Relaxed surfaces of CdSnN2 (Pna21)

Miller indices refer to the conventional cell with roughly a = 6.1 Å, b = 7.0 Å, c = 5.7 Å. A slab's termination, or an adsorbate's site, needn't be the most stable one. Unless it was free, the lattice is the bulk crystal's, which may come from another functional.

A (010) slab (8 Cd, 16 N and 8 Sn atoms), relaxed in r2SCAN with the first 12 atoms held:
32
Lattice="5.7361 0 0 0 6.0652 0 0 0 28.6262" pbc="T T F"
N 2.276 3.626 12.463
Cd 5.733 3.532 12.585
Sn 2.88 5.599 12.573
N 4.943 5.668 12.693
N 2.075 0.397 14.259
Sn 0.012 0.467 14.379
Cd 2.865 2.533 14.367
N 5.144 2.439 14.489
N 5.144 5.471 16.051
Sn 0.012 3.499 16.162
Cd 2.865 5.566 16.173
N 2.075 3.43 16.281
Sn 0.325 0.438 7.182
N 5.088 2.243 7.414
Cd 2.97 1.935 7.595
N 5.188 5.423 8.809
Sn 0.004 3.436 8.939
Cd 2.938 5.482 9.003
N 2.088 3.406 9.086
Cd 5.723 0.475 10.742
N 4.953 2.622 10.686
Sn 2.891 2.556 10.814
N 2.279 0.577 10.881
N 4.949 2.635 17.879
Cd 0.058 0.546 17.955
Sn 2.864 2.604 18.018
N 2.311 0.615 18.121
Cd 0.096 4.09 19.385
N 2.226 3.791 19.557
Sn 3.18 5.61 19.749
N 5.049 2.775 21.768
N 4.796 2.594 22.816

A (100) slab (8 Cd, 16 N and 8 Sn atoms), relaxed in r2SCAN:
32
Lattice="5.7361 0 0 0 7.1772 0 0 0 24.6656" pbc="T T F"
N 5.144 2.609 7.115
Cd 3.039 2.701 7.465
N 4.944 6.371 7.487
Sn 2.982 6.317 7.65
N 2.029 0.835 8.164
Sn 5.692 0.988 8.157
Cd 5.719 4.411 8.169
N 2.23 4.586 8.404
N 5.139 0.995 10.207
Cd 2.87 0.898 10.386
N 4.927 4.36 10.419
Sn 2.875 4.463 10.409
N 2.049 2.785 11.236
Sn 5.718 2.666 11.264
Cd 5.715 6.278 11.257
N 2.257 6.157 11.411
N 5.125 2.568 13.255
Cd 2.847 2.69 13.408
Sn 2.85 6.255 13.402
N 4.917 6.373 13.43
N 2.059 0.771 14.246
Sn 0.007 0.874 14.257
Cd 0.002 4.486 14.279
N 2.271 4.583 14.458
N 5.098 0.998 16.262
Cd 2.851 0.822 16.497
N 4.897 4.423 16.502
Sn 2.824 4.576 16.508
Sn 0.114 2.729 17.016
N 2.076 2.782 17.179
Cd 0.171 6.29 17.2
N 2.276 6.197 17.551

A (120) slab (32 Cd, 64 N and 32 Sn atoms), relaxed in r2SCAN with the first 48 atoms held:
128
Lattice="5.7361 0 0 0 28.1893 0 0 0 26.7339" pbc="T T F"
N 5.144 1.57 11.316
N 5.144 15.665 11.316
N 4.943 12.309 11.418
N 4.943 26.404 11.418
Cd 2.865 1.589 11.469
N 5.144 4.976 11.516
Cd 2.865 5.119 11.459
Sn 2.88 8.671 11.476
Sn 2.88 12.189 11.486
Cd 2.865 15.684 11.469
N 5.144 19.07 11.516
Cd 2.865 19.214 11.459
Sn 2.88 22.765 11.476
Sn 2.88 26.283 11.486
N 4.943 8.67 11.615
N 4.943 22.764 11.615
N 2.075 8.556 13.367
N 2.075 22.65 13.367
Cd 5.733 1.541 13.512
Sn 0.012 5.036 13.496
Sn 0.012 8.554 13.505
Cd 5.733 12.106 13.522
N 2.276 12.25 13.466
Cd 5.733 15.636 13.512
Sn 0.012 19.131 13.496
Sn 0.012 22.649 13.505
Cd 5.733 26.201 13.522
N 2.276 26.344 13.466
N 2.075 4.916 13.563
N 2.075 19.01 13.563
N 2.276 1.561 13.665
N 2.276 15.655 13.665
N 5.144 6.79 14.405
N 5.144 20.885 14.405
N 4.943 3.435 14.507
Cd 2.865 10.339 14.548
N 4.943 17.529 14.507
Cd 2.865 24.433 14.548
Sn 2.88 3.314 14.574
Cd 2.865 6.809 14.558
N 5.144 10.196 14.605
Sn 2.88 13.891 14.565
Sn 2.88 17.409 14.574
Cd 2.865 20.904 14.558
N 5.144 24.29 14.605
Sn 2.88 27.985 14.565
N 4.943 13.889 14.703
N 4.943 27.984 14.703
N 2.29 1.841 7.232
N 2.33 15.849 7.232
N 2.19 26.313 7.174
Sn 0.099 8.721 7.399
N 2.129 22.654 7.437
Cd 0.189 1.668 7.543
N 2.278 5.226 7.507
N 2.102 8.65 7.474
N 2.302 19.262 7.489
Cd 0.125 5.203 7.636
Sn 0.545 12.203 7.612
Cd 0.217 15.722 7.563
Cd 0.148 19.257 7.618
Sn 0.171 22.793 7.628
Sn 0.286 26.316 7.583
N 5.169 10.545 8.165
N 5.127 24.557 8.223
Cd 2.895 28.171 8.181
Sn 2.851 3.421 8.332
N 4.938 7.131 8.315
Sn 2.872 17.479 8.32
N 4.944 21.149 8.301
Cd 2.9 24.587 8.296
Sn 2.865 6.951 8.353
Cd 2.991 10.396 8.422
N 5.185 13.752 8.426
Cd 3.011 14.178 8.383
Sn 2.875 20.994 8.364
N 5.124 27.933 8.441
N 4.926 3.438 8.535
N 4.947 17.482 8.521
N 2.091 3.359 10.311
N 2.099 17.428 10.288
Sn 0.036 3.328 10.43
N 2.295 7.046 10.373
N 2.087 13.753 10.415
Sn 0.022 13.916 10.447
Sn 0.041 17.428 10.437
N 2.297 21.121 10.376
Sn 0.039 28.014 10.439
Cd 0.027 6.882 10.465
Cd 0.009 10.424 10.49
Cd 0.027 20.972 10.499
Cd 0.026 24.535 10.513
N 2.093 27.882 10.471
N 2.28 10.444 10.562
N 2.29 24.522 10.569
N 2.033 13.782 16.458
N 2.051 27.933 16.479
Cd 0.105 3.055 16.573
N 2.288 3.471 16.575
Cd 0.1 6.852 16.569
Sn 5.703 10.27 16.635
N 2.229 17.478 16.566
Sn 5.708 24.423 16.624
N 2.036 10.079 16.667
Sn 5.694 13.8 16.676
Cd 5.731 20.827 16.685
N 2.042 24.265 16.717
Sn 5.709 27.94 16.669
N 2.273 6.687 16.839
Cd 5.73 17.237 16.798
N 2.224 20.859 16.811
Cd 3.058 1.509 17.439
Sn 3.364 5.035 17.41
Cd 2.957 11.998 17.353
Sn 3.124 19.091 17.437
Sn 3.002 22.625 17.416
Cd 2.985 26.164 17.39
N 4.907 8.578 17.471
N 5.111 11.997 17.485
Cd 3.036 15.541 17.458
N 4.965 22.76 17.55
N 5.139 26.154 17.503
Sn 2.905 8.517 17.705
N 5.176 1.389 17.752
N 5.138 15.388 17.772
N 5.034 19.1 17.812
N 1.187 3.806 20.007
N 0.44 3.533 20.757

A (110) slab (12 Cd, 24 N and 12 Sn atoms), relaxed in r2SCAN with the first 16 atoms held:
48
Lattice="5.7361 0 0 0 9.3967 0 0 0 27.5212" pbc="T T F"
Cd 5.733 3.557 11.823
N 2.276 3.524 11.973
Sn 2.88 1.562 12.243
N 4.943 1.516 12.373
N 2.075 6.727 12.98
Sn 0.012 6.863 12.956
Sn 2.88 4.882 13.408
N 4.943 5.018 13.384
N 2.075 0.832 13.991
Sn 0.012 0.786 14.121
N 5.144 8.22 14.391
Cd 2.865 8.188 14.542
Cd 5.733 4.134 15.305
N 2.276 4.288 15.298
N 5.144 1.974 15.699
Cd 2.865 2.128 15.692
N 2.285 9.028 7.271
Cd 0.125 8.948 7.409
N 4.955 6.993 7.712
Sn 2.968 7.204 7.798
N 2.101 2.86 8.331
Sn 0.112 2.927 8.467
Sn 2.865 1.01 8.705
N 4.936 1.12 8.664
N 2.07 6.292 9.363
Sn 0.005 6.272 9.472
N 5.121 4.324 9.744
Cd 2.861 4.259 9.922
N 2.296 0.39 10.615
Cd 0.014 0.227 10.713
N 5.147 7.464 11.039
Cd 2.872 7.645 11.125
Cd 5.723 7.483 16.495
N 2.272 7.479 16.571
Sn 2.877 5.521 16.87
N 4.942 5.432 16.963
N 2.054 1.262 17.592
Sn 5.729 1.408 17.64
N 4.923 8.952 18.032
Sn 2.849 8.818 18.101
N 2.052 4.802 18.644
Sn 5.702 4.716 18.809
Cd 2.956 2.806 18.909
N 5.116 2.77 19.002
Cd 0.102 7.849 19.797
N 2.196 8.274 19.939
Cd 2.995 6.297 20.144
N 5.084 5.909 20.326

A (120) slab (48 Cd, 96 N and 48 Sn atoms), relaxed in r2SCAN:
192
Lattice="14.0946 0 0 0 17.2082 0 0 0 28.4863" pbc="T T F"
N 4.72 13.592 5.963
N 4.265 13.173 6.864
Sn 13.904 0.025 8.684
N 3.328 9.356 8.881
N 6.982 3.482 8.979
N 7.012 9.193 8.982
N 6.996 14.946 8.961
N 10.418 3.504 9.222
N 13.831 3.656 9.206
N 13.836 9.419 9.231
N 10.419 14.976 9.243
N 13.823 15.216 9.178
Sn 3.324 5.247 9.33
Cd 6.84 5.6 9.313
N 10.414 9.237 9.252
Cd 6.858 11.285 9.323
Cd 6.859 17.058 9.312
Cd 10.402 5.645 9.372
Sn 3.34 11.225 9.403
Cd 10.396 11.394 9.39
Sn 13.943 11.38 9.414
Sn 3.321 16.742 9.369
Cd 10.458 17.141 9.375
Sn 13.95 5.605 9.469
N 1.624 0.547 9.875
Cd 5.142 8.55 9.889
N 12.384 0.802 10.021
Sn 8.624 2.92 10.032
N 1.667 6.326 9.999
N 12.301 6.597 10.048
Cd 1.658 8.565 10.049
N 1.621 12.213 9.972
Sn 8.63 14.404 10.044
Cd 5.327 2.779 10.144
Sn 12.135 2.834 10.068
Sn 8.615 8.66 10.068
Sn 12.146 8.669 10.11
N 12.296 12.342 10.059
Sn 12.19 14.443 10.067
N 4.901 0.607 10.203
Cd 1.465 2.681 10.167
N 4.87 6.312 10.177
N 4.953 12.151 10.238
Cd 5.334 14.328 10.163
Cd 1.435 14.425 10.177
N 8.633 0.848 10.258
N 8.628 6.582 10.266
N 8.617 12.328 10.283
N 8.552 3.689 12.009
N 8.567 9.437 12.04
N 8.539 15.18 12.013
Cd 1.517 0.027 12.148
Cd 12.157 0.017 12.132
N 12.253 3.489 12.08
N 12.251 9.234 12.124
N 12.251 14.941 12.12
Sn 5.032 0.038 12.221
Sn 8.552 0.028 12.175
N 4.865 3.704 12.175
Sn 8.536 5.744 12.167
Cd 12.081 5.743 12.242
Sn 5.028 5.778 12.188
N 4.9 9.42 12.193
Sn 5.051 11.468 12.24
Sn 8.544 11.492 12.19
Cd 12.088 11.51 12.245
N 4.885 15.179 12.216
N 1.56 3.494 12.299
Cd 1.585 5.772 12.305
N 1.56 9.223 12.315
Cd 1.569 11.485 12.303
N 1.571 14.959 12.364
N 6.792 0.647 13.09
Cd 10.33 2.893 13.13
N 6.786 6.371 13.073
N 6.797 12.127 13.103
Cd 10.32 14.411 13.139
N 10.221 0.622 13.24
N 3.399 0.826 13.175
Sn 3.306 2.886 13.238
Cd 6.806 2.929 13.183
Sn 13.871 2.884 13.195
N 10.178 6.378 13.247
N 3.445 6.582 13.208
Sn 3.318 8.65 13.25
Sn 13.886 8.639 13.219
Cd 6.801 8.658 13.168
Cd 10.334 8.658 13.179
N 3.442 12.298 13.215
Cd 6.825 14.408 13.207
Sn 13.873 14.367 13.226
N 10.188 12.123 13.276
Sn 3.322 14.36 13.265
N 13.898 0.824 13.36
N 13.873 6.567 13.354
N 13.881 12.297 13.388
N 13.784 3.693 15.099
N 13.767 9.429 15.126
N 13.792 15.171 15.132
Sn 10.253 0.045 15.236
N 3.383 3.519 15.21
Sn 10.248 5.756 15.221
N 3.349 9.226 15.246
Sn 10.264 11.49 15.248
N 3.392 14.982 15.239
Sn 13.779 0.035 15.267
Cd 3.236 0.053 15.308
Cd 6.769 0.054 15.318
N 10.128 3.694 15.271
Cd 3.25 5.806 15.348
Cd 6.746 5.804 15.279
Sn 13.792 5.763 15.26
N 10.171 9.43 15.311
Cd 6.764 11.533 15.304
Sn 13.794 11.488 15.291
N 10.125 15.186 15.278
N 6.774 3.523 15.384
N 6.778 9.251 15.397
Cd 3.24 11.497 15.356
N 6.785 14.975 15.414
N 12 6.355 16.122
N 12.011 0.619 16.172
Cd 1.482 2.906 16.242
Sn 8.52 2.864 16.247
Cd 12.001 2.881 16.183
N 12.01 12.098 16.188
Cd 1.49 14.347 16.244
Cd 11.986 14.376 16.181
N 8.671 0.816 16.294
Sn 5.026 2.888 16.296
N 8.685 6.575 16.27
Sn 5.018 8.632 16.311
Sn 8.538 8.642 16.265
Cd 12.054 8.631 16.338
N 8.706 12.308 16.311
Sn 5.035 14.348 16.319
Sn 8.542 14.382 16.298
N 1.319 0.63 16.362
N 5.003 0.833 16.446
N 1.32 6.337 16.367
Cd 1.414 8.621 16.354
N 1.317 12.093 16.406
N 5.031 6.576 16.473
N 5.019 12.293 16.478
N 8.617 3.547 18.248
N 4.954 3.724 18.203
N 4.938 9.452 18.228
N 4.943 15.187 18.22
Cd 8.236 5.724 18.323
Cd 12.135 5.821 18.309
N 8.67 9.211 18.283
Cd 12.105 11.285 18.319
Cd 8.243 11.383 18.342
N 8.7 14.917 18.309
Sn 1.425 0.065 18.376
Sn 4.956 0.056 18.418
N 1.274 3.738 18.427
Sn 1.381 5.839 18.419
Sn 4.94 5.8 18.442
Sn 1.436 11.438 18.419
N 1.27 15.201 18.439
Cd 11.913 17.169 18.438
N 11.949 3.609 18.514
N 1.187 9.406 18.465
Sn 4.947 11.524 18.454
N 11.904 14.93 18.487
N 11.946 9.151 18.611
Cd 8.428 17.155 18.597
Sn 13.715 14.209 19.018
Sn 10.23 2.621 19.083
Cd 3.174 2.79 19.097
Sn 13.722 2.775 19.072
Sn 10.25 8.138 19.117
Cd 3.113 8.537 19.111
Cd 3.169 14.249 19.114
N 3.157 0.633 19.234
Cd 6.712 2.681 19.163
N 3.152 6.372 19.243
Cd 6.712 8.454 19.175
Sn 10.246 13.851 19.157
Cd 6.731 14.204 19.174
N 13.829 0.815 19.255
N 13.842 6.612 19.308
N 3.153 12.108 19.264
N 13.834 12.26 19.28
N 6.559 0.589 19.505
N 6.574 6.342 19.525
N 6.589 12.086 19.508
N 10.243 0.752 19.605
Sn 13.761 8.629 19.803
N 9.306 4.569 21.623
N 8.851 4.988 22.524
